Relaxed structures from a DFT study of these cases:
- W on Ga's site with added F near the interface of amorphous SiO2 on amorphous InGaZnO4 (model 2)
- W on Ga's site near the interface of amorphous SiO2 on amorphous InGaZnO4 (model 2)

They can include metastable forms and reference structures, such as a clean host or a free molecule. Learned potentials proposed many of the starting structures, and made any amorphous part.

A periodic cell (FGa19In20O150Si35WZn20, charge +1, net moment 1 μB), relaxed in HSE06:
246
Lattice="11 0 0 0 11 0 0 0 26.7144" pbc="T T T"
O 6.92 1.309 0.135
O 1.335 6.931 0.06
O 3.594 9.09 0.112
In 10.984 9.089 0.085
Zn 8.937 1.098 0.193
O 7.203 3.809 0.53
Zn 10.652 3.39 0.568
O 6.648 6.803 0.68
O 6.841 9.384 0.865
Zn 5.856 0.009 0.992
O 9.72 10.543 0.982
Ga 2.554 10.53 1.095
Zn 2.799 7.647 1.212
O 9.906 7.86 1.392
Zn 0.011 6.271 1.635
O 9.453 2.346 1.733
Zn 2.299 2.599 1.704
O 4.208 0 1.85
O 3.929 6.257 1.76
O 1.526 9.118 1.778
O 0.91 4.109 1.929
O 9.089 5.351 2.006
O 1.588 0.856 2.084
In 8.548 9.214 2.236
Zn 10.498 0.751 2.444
In 7.929 3.434 2.642
In 5.732 6.658 2.58
O 3.394 3.341 3.05
O 1.248 6.716 3.119
In 2.824 5.311 3.274
O 7.484 7.679 3.331
O 6.604 2.038 3.415
Ga 4.527 10.215 3.541
O 8.933 10.811 3.541
O 6.802 5.105 3.597
Ga 1.586 8.492 3.603
Ga 8.553 6.072 3.67
O 3.501 8.686 3.687
O 6.342 10.21 3.738
In 0.153 3.6 3.814
Zn 4.78 2.383 3.959
Zn 1.897 0.699 4.113
O 0.212 1.618 4.244
Ga 7.361 0.663 4.421
O 9.241 4.054 4.36
O 4.44 6.233 4.446
O 3.803 0.616 4.505
O 0.923 9.929 4.584
O 1.597 4.594 5.137
Zn 6.889 8.716 5.053
Zn 10.084 0.111 5.158
O 9.414 6.715 5.187
Ga 5.814 5.185 5.306
Ga 3.741 7.711 5.471
O 4.686 3.635 5.617
O 1.822 7.737 5.598
O 8.614 1.361 5.658
O 4.977 9.066 5.918
O 6.629 6.847 5.982
Ga 2.857 3.548 6.121
O 8.274 9.616 6.106
In 0.332 6.272 6.178
O 6.137 0.953 6.259
In 9.111 3.229 6.441
O 7.228 4.412 6.367
Ga 1.161 9.449 6.447
O 2.521 1.751 6.514
In 4.257 0.123 6.563
Ga 8.231 6.09 6.63
O 0.049 10.931 6.88
Zn 6.201 2.781 7.031
O 4.024 6.709 7.098
Zn 7.824 0.399 7.3
O 9.758 5.178 7.266
Zn 5.662 7.761 7.438
O 10.93 8.307 7.443
O 2.708 9.899 7.354
Ga 0.93 1.402 7.485
O 10.877 2.881 7.542
Ga 9.141 8.854 7.491
O 2.74 4.053 7.878
O 7.949 2.312 8.125
O 8.268 7.297 8.135
Ga 2.978 5.843 8.272
O 1.137 6.118 8.289
O 5.275 3.399 8.64
Zn 0.055 4.453 8.728
O 8.55 10.111 8.734
O 4.372 0.704 8.764
Zn 3.277 2.388 8.788
O 5.561 8.925 8.89
O 1.582 1.399 9.23
Ga 0.646 7.856 9.223
In 3.652 9.695 9.219
O 6.872 5.366 9.336
Ga 8.687 6.233 9.685
O 2.551 7.855 9.668
Ga 8.41 2.787 9.819
O 4.052 5.592 9.832
W 5.565 4.465 10.059
O 9.338 4.456 10.124
In 7.194 9.137 10.09
O 0.475 9.605 10.059
O 10.278 7.107 10.18
Zn 9.794 10.632 10.183
O 9.707 1.593 10.39
Ga 0.491 1.971 10.573
In 5.008 1.149 10.79
O 3.99 3.012 10.771
O 6.794 2.979 10.844
O 0.93 3.779 10.812
O 6.651 0.012 10.909
O 7.807 7.236 11.033
Ga 3.349 7.042 11.147
F 5.074 7.652 11.193
O 3.634 10.515 11.235
Ga 2.585 3.875 11.641
O 8.798 9.618 11.571
In 1.586 10.062 11.718
O 5.752 5.093 11.872
Zn 10.348 4.611 11.991
O 0.985 1.056 12.081
In 9.735 7.863 12.2
O 2.921 5.612 12.255
O 2.739 8.247 12.485
In 6.57 6.95 12.682
Zn 6.923 3.721 12.77
O 10.884 6.27 12.766
In 7.33 10.595 12.818
O 6.062 8.979 13.157
O 0.273 9.134 13.213
In 4.176 9.722 13.25
O 5.408 0.659 13.389
O 2.683 3.281 13.356
O 8.462 4.622 13.397
Zn 1.551 6.794 13.386
O 10.555 3.317 13.638
O 8.727 0.451 13.943
In 1.115 1.966 13.934
O 8.3 7.446 13.851
O 2.348 10.57 13.937
O 5.546 3.244 14.047
In 3.914 4.797 14.122
O 5.364 6.345 14.322
Si 1.026 9.796 14.488
Si 5.378 1.733 14.627
Si 9.4 3.981 14.576
O 2.483 6.363 15.075
O 0.072 10.996 15.066
Si 9.433 10.827 15.224
O 3.953 1.588 15.365
O 8.48 2.962 15.428
Si 8.232 7.943 15.389
O 4.066 8.38 15.49
O 9.13 9.271 15.464
Si 5.333 7.333 15.626
O 1.401 8.707 15.607
O 6.504 1.347 15.727
O 1.525 2.562 15.805
O 10.038 4.928 15.753
O 6.668 8.187 15.798
Si 2.615 7.704 15.977
O 3.804 4.051 16.223
Si 3.024 2.538 16.274
Si 7.902 1.821 16.4
O 8.964 0.617 16.536
O 8.743 6.967 16.537
O 5.005 6.333 16.851
Si 9.506 5.673 17.096
Si 4.634 4.866 17.409
O 2.655 7.588 17.57
O 5.982 4.107 17.741
O 3.102 2.058 17.785
O 7.727 2.292 17.928
O 8.488 4.796 17.98
O 10.636 6.174 18.137
O 0.71 0.86 18.458
Si 7.376 3.757 18.48
O 3.691 4.911 18.687
Si 1.962 1.839 18.89
Si 2.626 7.974 19.141
O 9.838 9.831 19.25
O 1.356 3.257 19.345
O 3.002 9.523 19.384
Si 10.833 0.083 19.59
Si 10.899 6.597 19.685
O 1.175 7.576 19.694
O 3.681 7.12 20.004
O 2.836 1.127 20.051
O 7.236 3.755 20.076
Si 3.819 5.53 20.186
O 9.916 1.159 20.401
O 9.73 7.475 20.391
Si 2.549 10.607 20.507
O 0.143 5.243 20.552
Si 9.301 9.018 20.589
O 0.954 10.486 20.61
Si 1.258 4.083 20.728
O 5.258 5.292 20.805
O 7.719 9.044 20.97
O 2.664 4.825 21.058
Si 6.471 4.4 21.347
Si 9.392 0.594 21.833
O 9.832 9.989 21.837
O 0.98 2.97 21.866
O 3.222 10.402 21.927
O 7.776 0.512 21.968
O 7.447 5.373 22.148
O 5.845 3.228 22.259
O 5.686 9.809 22.336
Si 7.274 9.969 22.253
O 10.039 1.535 22.969
Si 4.413 10.541 22.979
Si 0.457 2.282 23.218
O 4.867 1.04 23.341
O 8.83 7.323 23.347
O 9.658 4.931 23.418
Si 8.28 5.797 23.456
Si 5.296 2.562 23.599
O 7.883 9.649 23.732
O 1.375 1.193 24.016
O 3.937 3.272 24.179
O 0.478 3.448 24.327
O 3.873 9.833 24.315
O 0.943 5.974 24.381
Si 8.895 8.56 24.386
Si 10.776 4.866 24.548
O 6.432 2.721 24.754
O 7.495 5.522 24.809
O 3.187 7.301 24.916
O 10.33 9.055 24.86
Si 4.025 8.624 25.349
O 5.603 8.276 25.411
Si 2.079 6.269 25.489
Si 1.18 1.209 25.638
Si 3.458 3.414 25.706
O 8.185 8.032 25.783
O 2.805 4.864 25.935
O 10.181 4.894 26.082
O 10.748 1.738 26.166
O 1.521 10.749 26.246
O 2.349 2.293 26.251
Si 6.327 2.767 26.373
Si 6.753 8.162 26.513
O 4.73 3.046 26.675
In 8.236 5.59 26.709

A periodic cell (Ga20In20O150Si35Zn20), relaxed in r2SCAN:
245
Lattice="11 0 0 0 11 0 0 0 26.7144" pbc="T T T"
O 4.727 3.096 0.016
In 8.196 5.709 0.035
O 1.307 6.943 0.148
O 3.538 9.099 0.147
In 10.942 9.115 0.153
Zn 8.921 1.145 0.262
O 6.93 1.367 0.279
Zn 10.652 3.429 0.575
O 7.206 3.879 0.553
O 6.565 6.892 0.742
O 6.808 9.49 0.858
O 9.656 10.568 1.024
Ga 2.548 10.531 1.145
Zn 2.818 7.691 1.299
O 9.774 7.86 1.4
Zn 5.989 0.173 1.488
Zn 2.309 2.567 1.713
O 3.842 6.158 1.747
Zn 10.948 6.325 1.661
O 9.526 2.398 1.838
O 1.422 9.143 1.798
O 4.15 0.021 1.929
O 0.935 4.138 1.932
O 9.058 5.382 2.041
O 1.515 0.864 2.109
In 8.427 9.24 2.29
Zn 10.487 0.692 2.491
In 7.894 3.46 2.635
In 5.594 6.699 2.629
O 3.338 3.293 3.11
O 1.098 6.704 3.215
O 6.582 2.015 3.33
In 2.703 5.278 3.27
O 7.355 7.699 3.425
O 3.477 8.539 3.388
O 6.357 10.322 3.461
O 6.735 5.113 3.572
Ga 1.578 8.466 3.618
Ga 4.51 10.071 3.632
O 8.967 10.779 3.606
In 0.049 3.523 3.724
Ga 8.47 6.106 3.675
Zn 4.759 2.301 3.949
Zn 1.898 0.696 4.117
O 0.221 1.597 4.334
Ga 7.323 0.663 4.444
O 9.194 4.047 4.371
O 3.773 0.567 4.489
O 4.334 6.179 4.516
O 0.945 9.898 4.617
O 1.496 4.553 5.078
Zn 10.097 0.096 5.212
O 9.334 6.729 5.189
Zn 6.789 8.559 5.237
Ga 5.782 5.101 5.277
O 4.881 9.166 5.494
O 4.653 3.588 5.57
Ga 3.795 7.649 5.613
O 1.865 7.693 5.634
O 8.622 1.298 5.668
Ga 2.826 3.55 6.04
O 6.139 0.972 6.066
In 0.275 6.248 6.111
O 6.5 6.715 6.075
O 8.121 9.582 6.185
O 7.201 4.283 6.308
In 4.247 0.135 6.529
O 2.56 1.76 6.492
In 9.104 3.14 6.452
Ga 1.127 9.413 6.478
Ga 8.156 5.988 6.622
O 0.063 10.927 6.925
Zn 6.162 2.75 7.085
O 9.712 5.105 7.187
Zn 7.677 0.311 7.325
O 4.074 6.947 7.317
O 2.7 9.861 7.326
O 10.815 8.293 7.396
Ga 0.993 1.396 7.466
O 10.909 2.856 7.551
Ga 8.991 8.771 7.567
O 2.743 4.222 7.722
O 7.946 2.189 8.111
O 8.136 7.194 8.122
O 1.018 6.095 8.171
Ga 2.884 5.974 8.331
Zn 5.772 6.693 8.288
O 5.04 10.891 8.472
O 5.171 2.808 8.705
Zn 10.975 4.465 8.7
Zn 3.209 2.767 8.875
O 8.347 9.953 8.851
In 3.728 9.402 9.114
O 1.762 1.444 9.174
O 6.767 5.277 9.19
Ga 0.547 7.787 9.187
O 2.45 7.694 9.563
Ga 8.48 6.058 9.683
Ga 8.414 2.703 9.802
O 4.029 5.527 9.759
O 5.213 8.015 9.838
O 9.351 4.364 10.095
O 10.169 6.995 10.073
O 0.424 9.529 10.056
Zn 9.725 10.564 10.149
In 5.206 1.189 10.188
O 9.788 1.516 10.244
Ga 5.509 4.241 10.172
In 7.032 8.991 10.399
Ga 0.553 1.957 10.471
O 0.969 3.786 10.702
O 3.969 2.982 10.796
O 6.88 2.821 10.857
Ga 3.693 6.985 10.931
O 3.696 10.605 10.963
O 6.627 10.976 10.98
O 7.855 7.094 11.11
Ga 2.622 3.964 11.566
O 8.863 9.588 11.63
In 1.707 10.113 11.582
Zn 10.467 4.655 11.833
O 0.969 1.081 12.015
O 5.684 5.014 12.036
In 9.851 7.835 12.117
O 3.015 5.678 12.184
O 3.076 8.242 12.203
Zn 6.968 3.543 12.652
O 0.025 6.258 12.652
O 6.194 8.763 12.657
In 6.871 6.612 12.861
In 7.423 10.57 12.86
In 4.364 9.744 12.954
O 0.51 9.02 13.148
Zn 1.729 6.846 13.248
O 2.682 3.35 13.294
O 8.269 4.809 13.399
O 10.438 3.486 13.561
O 2.507 10.559 13.709
O 5.591 0.311 13.753
O 8.776 0.698 13.833
In 1.052 2.12 13.815
In 4.246 4.675 13.802
O 8.508 7.501 13.909
O 5.679 2.998 14
O 5.448 6.321 14.4
Si 1.19 9.87 14.362
Si 9.299 4.175 14.518
O 0.169 0.101 14.796
Si 5.481 1.58 14.776
O 2.409 6.563 15.029
Si 9.538 0.049 15.078
O 9.069 9.539 15.346
O 4.001 1.581 15.416
O 8.394 3.132 15.361
Si 8.336 8.111 15.39
O 4.16 8.414 15.531
O 1.532 2.615 15.701
O 9.91 5.118 15.717
Si 5.388 7.346 15.666
O 6.736 8.223 15.718
O 1.538 9.008 15.669
O 6.599 1.369 15.941
Si 2.642 7.844 15.951
O 3.86 4.114 16.098
Si 3.034 2.624 16.184
O 9.22 0.88 16.418
Si 8.028 1.973 16.412
O 8.954 7.31 16.629
O 5.135 6.358 16.927
Si 9.464 5.858 17.1
Si 4.645 4.873 17.351
O 2.663 7.646 17.552
O 3.03 2.217 17.73
O 5.922 4.003 17.767
O 7.979 2.488 17.939
O 8.278 5.098 17.898
O 10.619 6.125 18.202
O 0.673 0.909 18.434
Si 7.379 3.885 18.465
O 3.659 4.939 18.613
Si 1.925 1.909 18.841
Si 2.63 8.005 19.122
O 9.816 9.878 19.278
O 1.276 3.288 19.364
O 3.011 9.552 19.4
Si 10.819 0.139 19.589
Si 10.903 6.622 19.725
O 1.174 7.609 19.689
O 2.835 1.177 19.971
O 3.68 7.131 19.979
O 7.291 3.845 20.075
Si 3.812 5.534 20.119
O 9.909 1.205 20.429
O 9.735 7.515 20.424
Si 2.551 10.672 20.483
O 0.147 5.293 20.635
Si 9.301 9.058 20.625
O 0.954 10.546 20.599
O 5.248 5.276 20.749
Si 1.249 4.108 20.752
O 2.679 4.825 21.022
O 7.718 9.076 21.018
Si 6.476 4.44 21.347
Si 9.391 0.632 21.864
O 0.999 3.001 21.909
O 9.843 10.028 21.873
O 3.22 10.511 21.916
O 7.772 0.546 22.004
O 7.408 5.448 22.167
O 5.881 3.271 22.3
Si 7.255 10.005 22.295
O 5.665 9.842 22.373
O 10.034 1.577 23.003
Si 4.387 10.589 23.003
Si 0.456 2.321 23.258
O 4.869 1.08 23.372
O 8.815 7.355 23.391
O 9.617 4.95 23.451
Si 8.242 5.832 23.489
Si 5.316 2.598 23.641
O 7.861 9.686 23.776
O 1.371 1.231 24.061
O 3.956 3.314 24.225
O 3.804 9.862 24.317
O 0.461 3.493 24.368
O 0.89 6.028 24.443
Si 8.86 8.588 24.44
Si 10.735 4.903 24.586
O 6.441 2.713 24.817
O 7.45 5.548 24.84
O 10.294 9.082 24.919
O 3.135 7.332 24.958
O 5.555 8.325 25.42
Si 3.973 8.667 25.375
Si 2.037 6.301 25.554
Si 1.167 1.227 25.685
Si 3.455 3.448 25.752
O 8.12 8.041 25.817
O 2.763 4.884 25.964
O 10.134 4.928 26.123
O 10.728 1.768 26.205
O 2.344 2.315 26.294
O 1.5 10.768 26.287
Si 6.328 2.792 26.44
Si 6.685 8.25 26.553
